Relaxed structures: R-3m Bi(0001) on Fm-3m Rh(111)

1 cell of Bi(0001) on 3 of Rh(111), with [11-20] along [1-21]; the film is strained by +2.7% and +2.7% in the plane and −3.6% along its normal. The learned potential PET-MAD placed the film on the substrate, for up to three pairs of terminations. DFT then relaxed up to 6 Å on each side of the interface, with the rest of the substrate held and the rest of the film rigid, and the same atoms of each slab alone.

The interface (Bi6Rh18), relaxed in r2SCAN+rVV10:
24
Lattice="0 4.6473 0 -4.0247 -2.3237 0 0 0 35.84" pbc="T T F"
Rh -4.022 0.774 6.663
Rh -1.339 0.774 6.663
Rh -2.681 3.098 6.663
Rh -4.024 -0.777 8.802
Rh -2.682 1.547 8.802
Rh -1.341 3.871 8.802
Rh -4.019 -2.319 10.964
Rh -2.677 0.005 10.964
Rh -1.336 2.328 10.964
Rh -2.685 -1.541 13.164
Rh -1.348 0.78 13.163
Rh -0.007 3.111 13.164
Rh -1.35 -0.765 15.339
Rh -2.688 1.559 15.336
Rh -0.008 1.56 15.331
Rh -4.019 -2.301 17.503
Rh -2.72 0.028 17.506
Rh -1.359 2.317 17.506
Bi -1.314 3.867 19.791
Bi -3.966 -0.729 21.422
Bi -2.689 1.505 23.553
Bi -1.316 3.882 25.153
Bi -3.992 -0.748 27.648
Bi -2.65 1.571 29.189

The strained slab of R-3m Bi(0001) alone (Bi6), relaxed in r2SCAN+rVV10:
6
Lattice="0 4.6473 0 -4.0247 -2.3237 0 0 0 23.04" pbc="T T F"
Bi -1.367 3.84 6.733
Bi -0.021 1.524 8.314
Bi -2.7 1.536 10.721
Bi -1.353 -0.78 12.273
Bi -0.005 1.56 14.768
Bi -2.688 1.556 16.31
